Relaxed surfaces of NiIn3 (P42/mnm)

Miller indices refer to the conventional cell with roughly a = 6.9 Å, c = 7.2 Å. A slab's termination, or an adsorbate's site, needn't be the most stable one. Unless it was free, the lattice is the bulk crystal's, which may come from another functional.

A (111) slab with H added as an adsorbate (1 H, 24 In and 8 Ni atoms), relaxed in RPBE with the first 18 atoms held:
33
Lattice="9.9031 0 0 4.9516 8.943 0 0 0 23.0337" pbc="T T F"
In 5.252 6.289 5.753
In 12.219 8.055 5.971
In 11.459 5.061 7.034
In 8.316 5.073 7.28
Ni 9.883 2.802 7.562
In 0.126 0.05 7.663
In 7.311 1.99 7.778
In 2.527 2.177 8.019
Ni 6.358 6.573 8.317
Ni 13.453 6.589 8.26
In 4.991 4.215 8.494
In 8.288 8.243 9.075
Ni 4.924 1.603 9.192
In 11.514 8.202 9.274
In 9.814 3.042 10.081
In 12.302 5.119 10.134
In 7.351 5.261 10.399
In 4.863 7.338 10.453
In 6.583 2.165 11.223
Ni 9.867 8.799 11.344
In 3.363 2.138 11.477
In 9.934 6.181 11.887
Ni 11.337 3.804 12.206
Ni 8.469 3.792 12.329
In 7.482 8.202 12.552
In 9.983 1.349 12.817
In 12.243 8.351 12.761
Ni 4.92 7.564 12.975
In 3.368 5.293 13.256
In 6.493 5.324 13.508
In 10.057 4.112 14.412
In 6.953 2.245 14.484
H 10.044 4.416 16.131

A (111) slab with H added as an adsorbate (1 H, 24 In and 8 Ni atoms), relaxed in RPBE with the first 18 atoms held:
33
Lattice="9.9031 0 0 4.9516 8.943 0 0 0 23.0337" pbc="T T F"
In 5.252 6.289 5.753
In 12.219 8.055 5.971
In 11.459 5.061 7.034
In 8.316 5.073 7.28
Ni 9.883 2.802 7.562
In 0.126 0.05 7.663
In 7.311 1.99 7.778
In 2.527 2.177 8.019
Ni 6.358 6.573 8.317
Ni 13.453 6.589 8.26
In 4.991 4.215 8.494
In 8.288 8.243 9.075
Ni 4.924 1.603 9.192
In 11.514 8.202 9.274
In 9.814 3.042 10.081
In 12.302 5.119 10.134
In 7.351 5.261 10.399
In 4.863 7.338 10.453
In 6.549 2.198 11.255
Ni 9.869 8.774 11.327
In 3.35 2.15 11.456
In 9.939 6.157 12.001
Ni 11.301 3.797 12.223
Ni 8.502 3.785 12.287
In 7.46 8.198 12.453
In 12.268 8.378 12.678
In 10.024 1.404 12.845
Ni 4.931 7.63 13.061
In 3.362 5.296 13.251
In 6.449 5.303 13.464
In 7.253 2.356 14.577
H 4.934 7.84 14.556
In 10.171 4.145 14.783

A (111) slab (24 In and 8 Ni atoms), relaxed in RPBE with the first 18 atoms held:
32
Lattice="9.9031 0 0 4.9516 8.943 0 0 0 23.0337" pbc="T T F"
In 5.252 6.289 5.753
In 12.219 8.055 5.971
In 11.459 5.061 7.034
In 8.316 5.073 7.28
Ni 9.883 2.802 7.562
In 0.126 0.05 7.663
In 7.311 1.99 7.778
In 2.527 2.177 8.019
Ni 6.358 6.573 8.317
Ni 13.453 6.589 8.26
In 4.991 4.215 8.494
In 8.288 8.243 9.075
Ni 4.924 1.603 9.192
In 11.514 8.202 9.274
In 9.814 3.042 10.081
In 12.302 5.119 10.134
In 7.351 5.261 10.399
In 4.863 7.338 10.453
In 6.563 2.177 11.265
Ni 9.875 8.781 11.341
In 3.337 2.142 11.452
In 9.942 6.166 12.017
Ni 11.306 3.806 12.216
Ni 8.5 3.792 12.275
In 7.478 8.208 12.512
In 12.266 8.388 12.74
In 10.029 1.393 12.865
Ni 4.931 7.592 12.97
In 3.364 5.311 13.248
In 6.501 5.324 13.492
In 7.282 2.34 14.565
In 10.206 4.105 14.776
